Relaxed structures from a DFT study of an O vacancy holding one H in amorphous In-Ga-Zn oxide (In:Ga:Zn = 1:1:2)

They can include metastable forms and reference structures, such as a clean host or a free molecule. Learned potentials proposed many of the starting structures, and made any amorphous part.

A periodic cell (Ga18HIn18O89Zn36, charge -1), relaxed in HSE06:
162
Lattice="12.801 0 0 0 12.801 0 0 0 12.801" pbc="T T T"
O 2.028 3.54 0.128
O 10.518 6.188 0.078
In 4.106 8.504 0.099
Zn 1.406 7.304 0.263
O 6.059 2.632 0.427
O 3.826 0.418 0.512
O 8.9 2.043 0.521
Zn 3.506 4.741 0.485
O 10.368 8.846 0.546
O 8.966 11.572 0.522
O 5.438 10.156 0.674
O 2.234 9.136 0.791
Zn 5.671 0.814 0.864
Zn 0.632 2.393 0.942
O 7.638 4.727 1.116
Zn 11.765 5.194 1.148
O 11.318 0.395 1.23
O 0.327 11.009 1.312
O 11.923 3.412 1.533
Ga 7.572 2.849 1.625
O 0.399 6.415 1.551
Zn 9.608 7.314 1.589
Zn 11.496 9.859 1.645
O 7.674 7.651 1.661
O 4.909 7.752 1.946
O 1.178 0.884 2.038
In 10.475 2.08 2.017
Ga 2.937 0.439 2.126
O 4.58 4.69 2.108
Zn 6.335 9.376 2.219
In 6.328 6 2.273
O 6.864 1.185 2.413
Zn 9.066 11.589 2.433
Ga 12.489 12.522 2.545
In 1.631 10.012 2.726
O 3.151 11.474 2.703
O 10.686 6.298 2.879
O 8.98 3.123 2.968
O 10.978 11.172 2.956
Ga 12.432 7.002 3.102
O 12.544 8.852 3.082
O 7.769 10.282 3.108
O 4.019 1.582 3.191
Ga 4.286 3.447 3.413
Ga 4.227 8.118 3.64
H 5.564 12.227 3.585
O 11.478 1.081 3.747
Ga 5.863 1.158 3.962
In 9.652 4.778 4.05
O 7.618 5.553 3.966
O 2.508 8.564 4.021
O 0.623 11.567 4.014
O 5.194 9.646 4.051
Ga 4.351 11.281 4.094
O 5.867 3.009 4.288
O 5.052 6.656 4.32
In 9.733 0.035 4.603
O 0.397 6.392 4.621
O 11.594 3.928 4.652
In 11.837 10.242 4.67
O 3.238 4.112 4.796
Ga 8.116 9.886 4.79
Ga 12.267 2.242 4.918
O 9.902 9.288 4.916
O 1.241 1.732 5.128
Zn 6.745 6.74 5.223
Zn 7.015 4.026 5.352
O 3.387 11.887 5.523
Zn 1.546 12.547 5.471
Zn 4.224 5.535 5.705
In 1.487 7.733 5.726
O 6.045 0.522 5.774
O 10.163 6.24 5.756
O 7.677 8.282 5.807
Ga 2.317 2.987 5.918
O 8.811 3.757 5.915
Ga 9.569 7.899 6.037
O 10.988 11.653 6.004
In 12.241 5.275 6.109
O 0.188 9.274 6.107
O 8.939 0.699 6.421
O 6.057 5.379 6.55
O 7.837 10.802 6.456
O 11.585 1.828 6.583
Zn 4.274 0.337 6.657
O 3.078 6.746 6.685
Ga 7.396 12.676 6.821
O 3.553 2.177 7
Zn 9.722 2.37 6.96
O 1.135 3.996 6.955
Zn 9.424 5.075 7.175
Zn 9.854 10.591 7.194
Zn 11.809 0.023 7.439
O 0.33 6.722 7.404
Zn 6.836 9.365 7.408
Zn 0.858 10.361 7.526
O 0.961 12.249 7.454
O 10.037 8.58 7.687
O 11.175 4.465 7.773
Zn 12.548 2.891 8.007
Zn 1.785 5.46 8.137
Zn 3.731 7.916 8.052
Zn 6.591 6.09 8.246
Zn 11.877 7.908 8.226
O 5.103 9.402 8.314
O 2.435 9.473 8.29
O 4.249 12.719 8.535
O 8.42 5.547 8.694
O 10.456 11.603 8.742
O 7.388 12.587 8.655
O 7.298 8.046 8.758
O 9.488 2.194 8.919
In 3.743 2.282 9.01
O 12.326 1.129 9.082
O 12.639 9.517 9.085
Zn 9.171 0.253 9.286
In 3.716 10.83 9.308
Zn 1.121 0.093 9.446
O 2.457 6.772 9.417
O 5.138 6.443 9.529
Zn 8.607 3.755 9.585
O 2.844 4.156 9.617
In 9.123 7.568 9.596
Zn 11.39 5.111 9.667
Zn 5.891 0.198 9.753
O 12.754 3.772 9.835
O 11.13 6.961 9.875
Ga 11.285 10.471 9.944
In 1.624 8.534 10.012
O 5.448 2.072 10.128
In 5.764 8.539 10.166
O 2.436 1.346 10.326
In 11.142 2.236 10.485
Ga 3.583 5.714 10.53
O 10.046 9.279 10.63
O 2.018 11.483 10.69
O 3.657 9.088 10.792
O 10.151 4.056 10.875
O 4.932 11.659 10.873
In 1.446 3.073 11.044
O 7.337 4.128 10.985
O 9.889 0.524 11.147
Zn 6.333 5.844 11.156
O 8.197 6.787 11.351
O 7.28 9.741 11.406
O 12.068 11.219 11.407
Ga 5.862 3.152 11.541
Zn 3.322 -0.001 11.551
O 4.728 4.631 11.642
O 0.401 8.403 11.696
Zn 11.222 7.782 11.784
O 12.679 1.769 11.887
O 5.692 7.505 11.99
Ga 6.205 11.093 12.124
O 6.869 0.025 12.176
Zn 11.679 0.074 12.228
Zn 9.272 10.09 12.199
In 8.925 4.982 12.288
O 2.976 6.47 12.252
In 1.022 10.434 12.27
Ga 8.655 0.408 12.538
Zn 7.423 8.102 12.626

A periodic cell (Ga18HIn18O89Zn36, charge +1), relaxed in r2SCAN:
162
Lattice="12.801 0 0 0 12.801 0 0 0 12.801" pbc="T T T"
O 1.998 3.601 0.147
O 10.502 6.306 0.106
In 4.093 8.565 0.097
O 3.552 0.46 0.32
Zn 1.385 7.351 0.272
Zn 5.373 0.805 0.398
Zn 3.443 4.841 0.529
O 8.774 11.55 0.458
O 10.359 8.962 0.61
O 8.629 1.982 0.736
O 5.958 2.566 0.68
O 5.432 10.245 0.671
O 2.201 9.226 0.805
Zn 0.534 2.543 0.908
O 7.523 4.851 1.05
Zn 11.742 5.295 1.177
O 11.101 0.352 1.258
O 11.762 3.479 1.423
O 0.234 11.092 1.377
O 0.408 6.466 1.586
Zn 9.606 7.431 1.625
O 7.675 7.766 1.663
Zn 11.403 9.997 1.75
Ga 7.467 3.115 1.782
Ga 2.675 0.448 1.92
O 0.972 0.988 1.994
In 10.362 2.12 2.001
O 4.881 7.885 1.984
O 4.607 4.811 2.098
Zn 6.353 9.479 2.197
In 6.287 6.186 2.269
Zn 8.958 11.597 2.339
O 3.147 11.618 2.634
Ga 12.383 12.591 2.558
In 1.643 10.1 2.757
O 3.741 1.729 2.884
O 10.687 6.401 2.9
O 8.968 3.281 2.956
Ga 12.441 7.087 3.129
O 12.516 8.95 3.087
O 7.819 10.269 3.154
O 10.773 11.351 3.179
H 4.433 1.144 3.261
Ga 4.513 3.424 3.257
O 8.312 0.278 3.554
O 6.278 2.716 3.592
O 11.447 1.183 3.731
Ga 4.268 8.316 3.705
O 7.585 5.524 3.915
Ga 4.507 11.604 3.934
Ga 6.52 0.561 4.011
O 5.22 9.896 3.963
O 0.569 11.638 4.025
In 9.711 4.865 4.068
O 2.521 8.681 4.085
O 5.102 6.848 4.389
O 11.664 3.992 4.606
O 0.411 6.464 4.64
In 11.862 10.213 4.728
In 10.005 0.085 4.794
O 3.591 3.966 4.775
Ga 8.143 9.801 4.814
Ga 12.345 2.324 4.892
O 9.94 9.237 4.916
O 1.311 1.795 5.066
Zn 7.077 3.864 5.073
Zn 6.811 6.658 5.273
O 3.474 12.129 5.375
Zn 1.594 12.608 5.442
Zn 4.303 5.551 5.648
O 10.166 6.2 5.801
In 1.543 7.755 5.779
O 7.711 8.231 5.827
O 6.239 0.537 5.899
Ga 2.443 3.001 5.884
O 8.827 3.691 5.853
In 12.281 5.299 6.128
Ga 9.613 7.874 6.076
O 11.033 11.581 6.106
O 0.172 9.242 6.178
O 9.045 0.622 6.528
O 11.606 1.795 6.511
O 6.129 5.206 6.46
O 7.913 10.754 6.492
Zn 4.392 0.4 6.638
O 3.116 6.665 6.684
O 1.214 3.995 6.907
O 3.653 2.215 7.016
Zn 9.756 2.377 6.989
Ga 7.5 12.601 6.977
Zn 9.388 4.987 7.177
Zn 9.858 10.541 7.302
Zn 6.864 9.306 7.406
O 0.993 12.271 7.397
Zn 11.819 0.018 7.473
O 0.38 6.705 7.451
Zn 0.861 10.389 7.54
O 11.184 4.404 7.743
O 10.068 8.564 7.723
Zn 12.6 2.876 7.964
Zn 3.746 7.885 8.023
Zn 1.856 5.442 8.141
Zn 6.574 5.966 8.198
Zn 11.93 7.911 8.249
O 2.449 9.45 8.22
O 5.12 9.355 8.272
O 4.332 12.739 8.513
O 8.404 5.465 8.706
O 7.299 7.959 8.721
O 10.462 11.606 8.805
O 7.444 12.53 8.796
O 9.495 2.19 8.935
In 3.796 2.287 9.039
O 12.309 1.132 9.051
O 12.658 9.543 9.104
In 3.762 10.811 9.215
Zn 1.105 0.076 9.365
Zn 9.218 0.259 9.376
O 2.518 6.792 9.412
Zn 8.587 3.717 9.646
O 2.877 4.164 9.648
Zn 11.424 5.109 9.626
O 5.193 6.351 9.554
In 9.132 7.516 9.577
Zn 5.914 0.214 9.818
O 12.778 3.757 9.799
O 11.151 6.945 9.865
In 1.659 8.568 10.02
Ga 11.296 10.458 9.986
In 5.77 8.469 10.144
O 2.378 1.332 10.234
O 5.351 2.012 10.391
In 11.168 2.276 10.474
Ga 3.605 5.722 10.557
O 1.923 11.399 10.579
O 10.066 9.235 10.656
O 3.686 9.094 10.769
O 10.166 4.093 10.886
O 4.885 11.642 10.857
In 1.474 3.075 11.039
O 7.346 4.06 11.094
O 9.854 0.623 11.233
Zn 6.351 5.825 11.207
O 8.177 6.787 11.342
O 7.275 9.725 11.338
Zn 3.2 12.71 11.366
O 11.977 11.237 11.489
Ga 5.85 3.181 11.728
O 4.727 4.65 11.748
O 0.385 8.422 11.7
Zn 11.227 7.822 11.786
O 12.675 1.773 11.904
O 5.687 7.505 12.031
O 6.79 0.058 12.106
Ga 6.21 11.062 12.058
Zn 9.266 10.094 12.174
Zn 11.642 0.128 12.268
In 8.958 5.037 12.307
O 2.963 6.527 12.268
In 0.941 10.457 12.301
Ga 8.574 0.445 12.559
Zn 7.434 8.13 12.608

A periodic cell (Ga18HIn18O89Zn36, charge +1), relaxed in HSE06:
162
Lattice="12.801 0 0 0 12.801 0 0 0 12.801" pbc="T T T"
O 1.989 3.597 0.128
O 10.489 6.291 0.101
In 4.098 8.568 0.096
O 3.572 0.459 0.331
Zn 1.394 7.359 0.272
Zn 5.395 0.798 0.442
Zn 3.443 4.829 0.519
O 8.819 11.552 0.468
O 10.36 8.953 0.612
O 5.978 2.565 0.669
O 5.438 10.225 0.663
O 8.637 1.958 0.764
O 2.21 9.233 0.794
Zn 0.53 2.538 0.9
O 7.536 4.848 1.045
Zn 11.737 5.295 1.18
O 11.124 0.368 1.265
O 11.764 3.478 1.428
O 0.238 11.084 1.369
O 0.393 6.483 1.576
Zn 9.597 7.419 1.616
O 7.662 7.75 1.656
Ga 7.482 3.116 1.776
Zn 11.4 10.001 1.751
Ga 2.681 0.45 1.916
O 0.981 0.984 1.988
In 10.373 2.125 2.003
O 4.878 7.864 1.971
O 4.613 4.8 2.099
Zn 6.343 9.469 2.207
In 6.288 6.173 2.259
Zn 8.934 11.583 2.355
O 3.132 11.621 2.636
Ga 12.392 12.594 2.554
In 1.636 10.102 2.744
O 3.737 1.735 2.891
O 8.981 3.287 2.95
O 10.681 6.394 2.899
Ga 12.429 7.092 3.119
O 12.507 8.953 3.09
O 7.813 10.243 3.176
O 10.768 11.351 3.18
H 4.399 1.15 3.304
Ga 4.517 3.423 3.266
O 8.303 0.257 3.576
O 6.278 2.715 3.597
O 11.443 1.186 3.738
Ga 4.254 8.307 3.68
O 7.582 5.523 3.904
O 5.188 9.891 3.943
Ga 4.491 11.6 3.931
Ga 6.517 0.557 4.027
O 2.508 8.669 4.046
O 0.565 11.641 4.01
In 9.711 4.862 4.069
O 5.094 6.855 4.38
O 11.659 3.994 4.617
O 0.395 6.464 4.627
In 11.867 10.223 4.721
In 10.012 0.077 4.782
O 3.601 3.96 4.789
Ga 8.157 9.799 4.833
Ga 12.339 2.327 4.897
O 9.95 9.249 4.946
O 1.304 1.806 5.076
Zn 7.079 3.876 5.073
Zn 6.805 6.666 5.25
O 3.473 12.143 5.37
Zn 1.59 12.611 5.44
Zn 4.298 5.569 5.644
In 1.529 7.755 5.74
O 10.162 6.204 5.789
O 7.719 8.226 5.83
O 6.239 0.526 5.911
Ga 2.442 3.004 5.892
O 8.826 3.695 5.854
In 12.28 5.303 6.121
Ga 9.616 7.873 6.083
O 0.22 9.274 6.139
O 11.039 11.587 6.093
O 9.048 0.613 6.505
O 11.606 1.805 6.514
O 6.125 5.227 6.455
O 7.916 10.749 6.501
Zn 4.388 0.398 6.653
O 3.101 6.701 6.662
O 1.216 4.008 6.902
O 3.637 2.215 7.039
Zn 9.748 2.364 6.98
Ga 7.511 12.598 6.974
Zn 9.4 4.99 7.17
Zn 9.878 10.538 7.295
O 0.367 6.719 7.425
Zn 6.868 9.3 7.416
O 0.987 12.265 7.402
Zn 11.827 0.028 7.47
Zn 0.871 10.379 7.548
O 11.194 4.425 7.741
O 10.07 8.554 7.727
Zn 12.592 2.891 7.967
Zn 3.724 7.91 8.012
Zn 1.845 5.473 8.125
Zn 6.579 5.958 8.2
Zn 11.924 7.894 8.28
O 5.124 9.348 8.287
O 2.458 9.475 8.257
O 4.319 12.715 8.519
O 8.409 5.46 8.699
O 7.304 7.96 8.737
O 10.474 11.598 8.805
O 7.451 12.549 8.789
O 9.504 2.191 8.931
In 3.792 2.322 9.049
O 12.315 1.143 9.054
O 12.665 9.53 9.108
In 3.775 10.807 9.241
Zn 1.121 0.09 9.36
Zn 9.228 0.258 9.377
O 2.519 6.806 9.408
Zn 8.587 3.713 9.647
Zn 11.401 5.097 9.637
O 5.194 6.343 9.554
In 9.127 7.519 9.587
O 2.866 4.174 9.653
Zn 5.902 0.217 9.79
O 12.769 3.759 9.811
O 11.131 6.935 9.878
In 1.676 8.574 10.032
Ga 11.306 10.451 9.985
In 5.768 8.453 10.141
O 2.388 1.353 10.232
O 5.36 2.024 10.364
In 11.169 2.272 10.471
Ga 3.6 5.726 10.555
O 1.935 11.41 10.61
O 10.07 9.235 10.652
O 3.696 9.095 10.777
O 10.157 4.074 10.898
O 4.899 11.65 10.858
In 1.461 3.076 11.034
O 7.344 4.054 11.094
O 9.849 0.632 11.238
Zn 6.34 5.814 11.201
O 8.169 6.779 11.335
O 7.274 9.717 11.348
Zn 3.214 12.731 11.369
O 11.986 11.236 11.482
Ga 5.851 3.174 11.721
O 4.723 4.637 11.738
O 0.399 8.432 11.693
Zn 11.225 7.823 11.793
O 12.668 1.775 11.892
O 5.67 7.501 12.014
Ga 6.209 11.054 12.057
O 6.799 0.035 12.15
Zn 9.27 10.088 12.175
Zn 11.634 0.126 12.267
In 8.949 5.041 12.293
O 2.962 6.52 12.259
In 0.942 10.46 12.298
Ga 8.582 0.437 12.572
Zn 7.411 8.113 12.603

A periodic cell (Ga18HIn18O89Zn36, charge +1), relaxed in r2SCAN:
162
Lattice="12.801 0 0 0 12.801 0 0 0 12.801" pbc="T T T"
O 2.4 3.229 0.144
O 10.519 6.239 0.107
In 4.132 8.729 0.105
Zn 1.421 7.294 0.215
O 3.312 0.3 0.397
O 5.914 2.409 0.38
O 8.681 11.6 0.441
Zn 3.587 4.866 0.486
O 8.651 2.034 0.581
Zn 4.058 2.068 0.649
O 10.285 8.923 0.589
O 5.477 10.334 0.677
O 2.182 9.198 0.773
Zn 0.699 2.396 0.934
O 7.466 4.788 0.977
O 11.107 0.372 1.2
Zn 11.784 5.247 1.182
O 0.14 11.037 1.313
O 11.95 3.425 1.381
Ga 7.379 3.01 1.63
O 0.433 6.47 1.579
Zn 9.601 7.358 1.623
O 7.668 7.679 1.735
Zn 11.286 9.994 1.74
In 10.393 2.17 1.895
O 4.847 7.948 1.973
Ga 2.727 0.302 2.144
O 0.99 0.864 2.075
O 4.658 4.7 2.08
Zn 6.271 9.521 2.243
In 6.32 6.07 2.304
Zn 8.821 11.692 2.319
Ga 12.334 12.575 2.533
O 3.651 1.83 2.617
In 1.489 10.038 2.661
O 9.014 3.332 2.819
O 3.105 11.436 2.83
O 10.721 6.347 2.891
Ga 12.452 7.063 3.131
O 12.456 8.933 3.084
O 10.697 11.357 3.135
O 6.332 2.58 3.205
O 7.737 10.326 3.151
Ga 4.533 3.273 3.26
O 8.361 0.467 3.427
O 11.434 1.209 3.665
Ga 4.279 8.137 3.723
O 7.592 5.442 4.029
O 0.469 11.606 4.03
In 9.71 4.826 4.074
O 5.129 6.618 4.21
O 2.663 8.994 4.187
O 5.264 9.673 4.219
Ga 3.822 10.769 4.403
Ga 7.08 1.348 4.487
O 11.72 4.008 4.605
O 0.53 6.545 4.633
In 9.996 0.122 4.71
In 11.769 10.222 4.732
O 3.647 3.888 4.798
O 9.895 9.2 4.842
Ga 8.096 9.777 4.78
Ga 12.299 2.307 4.874
O 1.245 1.734 5.096
Zn 6.765 6.702 5.246
O 6.05 0.091 5.542
Zn 7.082 4.02 5.467
Zn 1.398 12.579 5.518
Zn 4.271 5.506 5.649
H 6.495 2.533 5.678
O 3.173 11.781 5.714
Ga 2.427 2.945 5.848
O 10.284 6.242 5.791
O 7.704 8.217 5.832
O 8.961 3.799 5.893
In 1.563 7.844 5.891
O 8.551 0.904 6.039
In 12.379 5.33 6.085
Ga 9.616 7.875 6.059
O 10.861 11.628 6.091
O 0.111 9.276 6.185
O 11.454 1.704 6.445
O 3.358 6.999 6.404
Zn 4.352 0.252 6.544
O 7.926 10.707 6.458
O 6.083 5.376 6.568
Ga 7.352 12.497 6.797
O 3.575 2.023 6.922
Zn 9.636 2.32 6.942
O 1.212 3.949 6.879
Zn 9.559 5.061 7.215
Zn 9.797 10.524 7.338
Zn 6.836 9.288 7.408
Zn 11.741 0.015 7.527
O 0.426 6.702 7.48
O 0.852 12.25 7.467
Zn 0.854 10.366 7.591
O 10.062 8.572 7.709
O 11.312 4.43 7.773
Zn 12.572 2.874 7.894
Zn 3.802 7.767 8.079
Zn 11.911 7.892 8.232
O 2.432 9.367 8.202
Zn 6.637 6.062 8.277
O 5.126 9.341 8.316
O 4.402 12.657 8.448
Zn 1.516 5.167 8.516
O 7.465 12.498 8.588
O 8.482 5.513 8.691
O 7.324 8.004 8.771
O 10.471 11.641 8.786
In 3.839 2.149 8.929
O 9.475 2.143 8.87
O 12.376 1.268 9.026
O 12.64 9.506 9.111
In 3.742 10.776 9.194
O 2.506 6.678 9.346
Zn 1.117 0.071 9.396
Zn 9.113 0.229 9.411
Zn 8.63 3.723 9.563
O 2.982 4.039 9.623
O 5.184 6.425 9.552
In 9.138 7.537 9.627
Zn 11.477 5.123 9.675
Zn 5.991 0.149 9.788
O 0.263 4.018 9.755
O 11.151 6.96 9.886
O 5.563 2.074 10.017
In 1.653 8.464 9.988
Ga 11.294 10.46 9.97
O 2.475 1.247 10.233
In 5.783 8.51 10.203
In 11.166 2.247 10.454
Ga 3.646 5.643 10.495
O 1.939 11.358 10.526
O 10.054 9.276 10.664
O 10.233 4.064 10.839
O 3.631 9.037 10.788
O 4.878 11.569 10.848
In 1.579 2.997 11.017
O 7.426 4.072 11.012
O 9.946 0.615 11.178
Zn 6.353 5.825 11.278
O 8.167 6.785 11.389
O 7.254 9.697 11.422
O 12.046 11.29 11.401
Zn 3.27 12.596 11.43
Ga 5.945 3.077 11.492
O 7.058 12.79 11.525
O 4.814 4.593 11.652
O 0.385 8.387 11.684
Zn 11.219 7.819 11.81
O 12.739 1.817 11.85
O 5.637 7.509 12.08
Ga 6.275 11.198 12.075
Zn 11.696 0.134 12.247
O 2.876 6.319 12.182
Zn 9.173 10.095 12.178
In 0.95 10.437 12.241
In 8.964 4.988 12.288
Ga 8.56 0.476 12.436
Zn 7.391 8.106 12.693

A periodic cell (Ga18HIn18O89Zn36, charge +1), relaxed in HSE06:
162
Lattice="12.801 0 0 0 12.801 0 0 0 12.801" pbc="T T T"
O 2.4 3.211 0.128
O 10.513 6.216 0.096
In 4.149 8.8 0.114
Zn 1.438 7.291 0.202
O 3.319 0.29 0.405
O 5.92 2.4 0.374
O 8.693 11.592 0.443
Zn 3.583 4.851 0.473
O 8.656 1.999 0.611
O 10.288 8.909 0.588
Zn 4.068 2.051 0.657
O 5.479 10.387 0.679
O 2.185 9.206 0.756
Zn 0.697 2.393 0.925
O 7.487 4.759 0.985
O 11.123 0.38 1.207
Zn 11.79 5.244 1.18
O 0.139 11.028 1.302
O 11.947 3.42 1.379
Ga 7.386 2.987 1.634
O 0.426 6.486 1.567
Zn 9.6 7.332 1.61
O 7.672 7.62 1.727
Zn 11.283 9.992 1.74
In 10.404 2.171 1.896
O 4.836 8.002 1.968
Ga 2.723 0.305 2.14
O 0.99 0.861 2.071
O 4.666 4.704 2.078
In 6.342 6.045 2.307
Zn 6.194 9.611 2.293
Zn 8.797 11.674 2.324
Ga 12.337 12.576 2.534
O 3.649 1.83 2.62
In 1.477 10.037 2.639
O 9.027 3.31 2.836
O 3.08 11.436 2.825
O 10.722 6.328 2.888
Ga 12.442 7.063 3.118
O 12.455 8.932 3.086
O 10.687 11.352 3.133
O 6.326 2.565 3.2
O 7.737 10.292 3.167
Ga 4.532 3.274 3.255
O 8.339 0.434 3.445
O 11.427 1.205 3.676
Ga 4.27 8.148 3.712
O 7.6 5.432 4.03
O 0.459 11.609 4.017
In 9.713 4.811 4.079
O 5.139 6.638 4.184
O 2.649 8.998 4.159
O 5.229 9.696 4.218
Ga 3.773 10.767 4.4
Ga 7.067 1.336 4.484
O 11.715 4.004 4.621
O 0.511 6.532 4.617
In 9.99 0.113 4.694
In 11.775 10.232 4.724
O 3.655 3.889 4.8
Ga 8.116 9.771 4.796
Ga 12.293 2.304 4.882
O 9.909 9.209 4.87
O 1.241 1.746 5.102
Zn 6.772 6.703 5.23
Zn 7.091 4.028 5.483
Zn 1.384 12.586 5.52
O 6.053 0.102 5.563
Zn 4.272 5.532 5.626
H 6.503 2.522 5.669
O 3.16 11.797 5.704
Ga 2.432 2.949 5.849
O 10.285 6.244 5.785
In 1.534 7.834 5.848
O 7.715 8.213 5.834
O 8.966 3.804 5.907
O 8.568 0.889 6.036
In 12.379 5.326 6.085
Ga 9.623 7.872 6.066
O 10.864 11.636 6.074
O 0.151 9.306 6.15
O 3.345 7.043 6.354
O 11.465 1.717 6.458
O 7.928 10.704 6.463
Zn 4.344 0.25 6.554
O 6.077 5.394 6.56
Ga 7.364 12.498 6.794
O 3.571 2.031 6.934
Zn 9.636 2.308 6.939
O 1.219 3.961 6.871
Zn 9.577 5.066 7.217
Zn 9.817 10.521 7.326
Zn 6.849 9.286 7.425
Zn 11.742 0.025 7.53
O 0.421 6.713 7.455
O 0.839 12.245 7.476
Zn 0.855 10.357 7.6
O 10.066 8.565 7.712
O 11.327 4.449 7.782
Zn 12.575 2.89 7.898
Zn 3.768 7.827 8.028
O 2.445 9.41 8.245
Zn 6.639 6.053 8.279
Zn 11.907 7.872 8.264
O 5.13 9.335 8.334
Zn 1.521 5.181 8.513
O 4.394 12.651 8.456
O 7.468 12.504 8.581
O 8.486 5.508 8.69
O 7.326 8.003 8.788
O 10.482 11.634 8.784
O 9.478 2.14 8.872
In 3.842 2.164 8.931
O 12.38 1.29 9.034
O 12.644 9.492 9.116
In 3.761 10.785 9.223
O 2.538 6.702 9.317
Zn 1.126 0.084 9.389
Zn 9.118 0.222 9.41
Zn 8.634 3.722 9.569
O 2.99 4.044 9.616
O 5.214 6.399 9.583
In 9.127 7.531 9.642
Zn 11.473 5.108 9.698
Zn 5.997 0.162 9.78
O 0.29 4.052 9.762
O 11.127 6.947 9.897
O 5.556 2.081 10.017
In 1.684 8.466 10
Ga 11.298 10.449 9.967
O 2.476 1.268 10.223
In 5.772 8.482 10.207
In 11.157 2.233 10.457
Ga 3.65 5.638 10.485
O 1.94 11.369 10.554
O 10.05 9.273 10.656
O 3.641 9.052 10.806
O 10.234 4.042 10.853
O 4.885 11.59 10.853
In 1.578 3.006 11.01
O 7.433 4.062 11.021
O 9.951 0.615 11.184
Zn 6.341 5.82 11.287
O 8.151 6.777 11.394
O 7.237 9.681 11.44
O 12.04 11.281 11.4
Zn 3.265 12.615 11.43
Ga 5.95 3.077 11.494
O 7.086 12.78 11.514
O 4.816 4.58 11.654
O 0.401 8.388 11.668
O 12.737 1.826 11.835
Zn 11.219 7.815 11.812
O 2.83 6.259 12.143
O 5.6 7.517 12.086
Ga 6.287 11.205 12.06
Zn 11.701 0.132 12.248
Zn 9.168 10.077 12.181
In 0.939 10.432 12.232
In 8.954 4.989 12.281
Ga 8.573 0.462 12.443
Zn 7.352 8.088 12.711

A periodic cell (Ga18HIn18O89Zn36, charge +1), relaxed in r2SCAN:
162
Lattice="12.801 0 0 0 12.801 0 0 0 12.801" pbc="T T T"
O 10.589 6.269 0.074
In 4.185 8.773 0.13
O 2.409 3.247 0.235
Zn 1.433 7.301 0.228
O 8.725 11.591 0.337
O 8.829 2.118 0.371
O 3.534 0.42 0.48
O 6.046 2.504 0.464
Zn 3.557 4.914 0.5
O 10.325 8.946 0.55
O 5.537 10.359 0.69
Zn 4.162 2.216 0.809
O 2.231 9.173 0.783
O 7.525 4.961 0.867
Zn 0.669 2.391 0.985
O 11.253 0.344 1.177
Zn 11.776 5.198 1.17
Ga 7.595 3.161 1.346
O 0.261 11.029 1.303
O 11.909 3.386 1.491
O 0.472 6.39 1.56
Zn 9.633 7.383 1.6
O 7.709 7.774 1.721
Zn 11.457 9.918 1.669
In 10.371 2.053 1.938
O 4.91 7.981 2.013
O 1.117 0.869 2.098
O 4.648 4.705 2.087
Ga 2.863 0.345 2.191
Zn 9.097 11.432 2.169
In 6.33 6.142 2.284
Zn 6.338 9.566 2.257
Ga 12.454 12.554 2.523
O 8.889 3.307 2.733
In 1.593 10.045 2.67
O 3.878 1.823 2.81
O 10.735 6.321 2.849
O 8.94 0.464 2.936
O 3.211 11.463 2.868
H 7.995 0.712 3.098
Ga 12.484 7.009 3.095
O 12.552 8.879 3.05
O 10.844 11.26 3.093
O 7.764 10.458 3.175
Ga 4.28 3.527 3.472
O 11.525 1.159 3.668
Ga 4.338 8.148 3.777
Ga 6.051 1.09 3.929
O 7.646 5.549 3.936
In 9.673 4.813 4.023
O 0.543 11.568 4.02
O 5.128 6.584 4.22
O 2.716 9.002 4.198
O 5.809 2.949 4.347
O 5.326 9.681 4.286
Ga 3.879 10.785 4.466
O 11.637 3.984 4.62
O 0.496 6.511 4.637
In 10.077 0.042 4.68
In 11.824 10.148 4.699
O 3.211 4.173 4.839
O 9.891 9.186 4.805
Ga 8.083 9.78 4.772
Ga 12.286 2.302 4.892
O 1.23 1.738 5.141
Zn 7.022 3.991 5.311
Zn 6.773 6.667 5.258
Zn 1.386 12.576 5.524
O 5.863 0.183 5.675
Zn 4.255 5.542 5.736
O 8.832 3.738 5.841
O 10.224 6.206 5.761
O 7.688 8.218 5.812
O 3.134 11.738 5.774
Ga 2.323 2.994 5.948
In 1.562 7.807 5.858
O 8.692 0.735 6.015
Ga 9.59 7.858 6.018
In 12.319 5.327 6.096
O 10.962 11.563 6.059
O 0.151 9.259 6.191
O 3.407 7.122 6.388
O 7.897 10.729 6.43
O 11.44 1.703 6.458
O 6.069 5.335 6.561
Zn 4.209 0.261 6.672
Ga 7.315 12.566 6.704
Zn 9.571 2.251 6.877
O 3.55 2.118 6.966
O 1.099 3.959 6.962
Zn 9.476 4.996 7.158
Zn 9.787 10.545 7.274
Zn 6.82 9.343 7.398
Zn 11.748 0.013 7.527
O 0.421 6.7 7.47
O 0.865 12.277 7.5
Zn 0.887 10.389 7.576
O 10.064 8.578 7.655
O 11.241 4.433 7.76
Zn 12.492 2.871 7.913
Zn 3.792 7.901 8.058
Zn 11.924 7.936 8.185
Zn 6.618 6.063 8.263
O 2.443 9.435 8.27
O 5.13 9.412 8.357
O 7.416 12.563 8.523
Zn 1.483 5.189 8.556
O 4.283 12.731 8.565
O 8.466 5.522 8.662
O 7.306 8.016 8.722
O 10.467 11.646 8.738
O 9.45 2.154 8.83
In 3.811 2.189 8.988
O 12.365 1.275 9.051
O 12.66 9.524 9.097
Zn 9.096 0.238 9.325
O 2.548 6.704 9.309
In 3.733 10.813 9.309
Zn 1.146 0.126 9.416
Zn 8.609 3.724 9.522
In 9.144 7.569 9.539
Zn 11.468 5.155 9.621
O 5.231 6.415 9.607
O 2.969 4.077 9.666
Zn 5.992 0.174 9.781
O 0.25 4.06 9.791
O 11.155 6.99 9.845
Ga 11.313 10.492 9.93
In 1.657 8.445 9.991
O 5.538 2.087 10.08
In 5.803 8.512 10.203
O 2.448 1.318 10.316
In 11.151 2.261 10.46
Ga 3.667 5.667 10.495
O 10.072 9.287 10.592
O 1.978 11.453 10.613
O 10.233 4.089 10.77
O 3.639 9.057 10.82
O 4.888 11.632 10.912
O 7.437 4.106 11
O 10.001 0.565 11.096
In 1.565 3.071 11.087
Zn 6.364 5.845 11.321
O 8.188 6.868 11.331
O 7.253 9.734 11.384
O 12.06 11.258 11.401
O 7.074 0.05 11.527
Ga 5.965 3.111 11.51
Zn 3.304 12.717 11.513
O 4.819 4.594 11.701
O 0.408 8.392 11.689
Zn 11.242 7.841 11.751
O 12.726 1.879 11.882
O 5.665 7.531 12.109
Zn 9.213 10.101 12.084
Ga 6.313 11.244 12.085
Zn 11.757 0.134 12.198
In 9.035 5.103 12.16
O 2.866 6.322 12.155
In 1.003 10.436 12.222
Ga 8.63 0.481 12.359
Zn 7.426 8.166 12.673
